Relaxed surfaces of MoIrPt2 (I4/mmm)

Miller indices refer to the conventional cell with roughly a = 3.9 Å, c = 7.9 Å. A slab's termination, or an adsorbate's site, needn't be the most stable one. Unless it was free, the lattice is the bulk crystal's, which may come from another functional.

A (112) slab (4 Ir, 4 Mo and 8 Pt atoms, net moment 0.6 μB), relaxed in r2SCAN:
16
Lattice="4.859 0 0 0 5.4536 0 0 0 21.3508" pbc="T T F"
Pt 2.5 1.399 7.235
Pt 2.5 4.055 7.235
Ir 0.021 2.727 7.302
Mo 0.037 0 7.438
Ir 3.463 0 9.386
Mo 3.454 2.727 9.374
Pt 1.04 1.361 9.636
Pt 1.04 4.093 9.636
Pt 4.087 1.366 11.715
Pt 4.087 4.088 11.715
Mo 1.673 0 11.977
Ir 1.664 2.727 11.965
Mo 0.232 2.727 13.913
Ir 0.247 0 14.049
Pt 2.627 1.328 14.116
Pt 2.627 4.126 14.116

A (112) slab with H2O added as an adsorbate (2 H, 8 Ir, 8 Mo, 1 O and 16 Pt atoms), relaxed in r2SCAN with the first 16 atoms held:
35
Lattice="4.859 5.4536 0 -4.859 5.4536 0 0 0 21.3508" pbc="T T F"
Pt -2.359 4.055 5.984
Pt 2.5 4.055 5.984
Pt -2.359 6.853 5.984
Pt 2.5 6.853 5.984
Ir 0.021 2.727 6.052
Ir 0.021 8.18 6.052
Mo -4.822 5.454 6.188
Mo 0.037 5.454 6.188
Mo -1.405 2.727 8.124
Ir -1.396 5.454 8.136
Ir 3.463 5.454 8.136
Mo -1.405 8.18 8.124
Pt 1.04 1.361 8.386
Pt 1.04 4.093 8.386
Pt 1.04 6.814 8.386
Pt 1.04 9.546 8.386
Pt -0.746 1.369 10.479
Pt -0.746 4.085 10.479
Pt -0.772 6.823 10.46
Pt -0.772 9.537 10.46
Ir 1.662 2.727 10.733
Mo -3.175 5.455 10.719
Mo 1.684 5.453 10.719
Ir 1.685 8.18 10.7
Mo 0.202 2.727 12.719
Mo 0.241 8.18 12.652
Ir -4.609 5.434 12.784
Ir 0.25 5.474 12.784
Pt -2.229 4.124 12.862
Pt 2.647 4.131 12.854
Pt -2.212 6.776 12.854
Pt 2.63 6.783 12.862
O 0.36 2.727 14.982
H 0.919 1.951 15.149
H 0.919 3.502 15.149

A (112) slab with NH3 added as an adsorbate (3 H, 8 Ir, 8 Mo, 1 N and 16 Pt atoms), relaxed in r2SCAN with the first 16 atoms held:
36
Lattice="4.859 5.4536 0 -4.859 5.4536 0 0 0 21.3508" pbc="T T F"
Pt -2.359 4.055 5.984
Pt 2.5 4.055 5.984
Pt -2.359 6.853 5.984
Pt 2.5 6.853 5.984
Ir 0.021 2.727 6.052
Ir 0.021 8.18 6.052
Mo -4.822 5.454 6.188
Mo 0.037 5.454 6.188
Mo -1.405 2.727 8.124
Ir -1.396 5.454 8.136
Ir 3.463 5.454 8.136
Mo -1.405 8.18 8.124
Pt 1.04 1.361 8.386
Pt 1.04 4.093 8.386
Pt 1.04 6.814 8.386
Pt 1.04 9.546 8.386
Pt -0.74 1.369 10.482
Pt -0.74 4.085 10.482
Pt -0.769 6.822 10.461
Pt -0.769 9.538 10.462
Ir 1.67 2.727 10.723
Mo -3.171 5.455 10.714
Mo 1.688 5.451 10.714
Ir 1.692 8.18 10.697
Mo 0.245 8.181 12.648
Mo 0.198 2.727 12.738
Ir -4.611 5.429 12.777
Ir 0.248 5.477 12.777
Pt -2.216 6.778 12.85
Pt -2.23 4.123 12.867
Pt 2.642 4.129 12.85
Pt 2.63 6.784 12.866
N 0.229 2.723 15.003
H 0.741 1.907 15.324
H 0.689 3.565 15.333
H -0.719 2.692 15.367
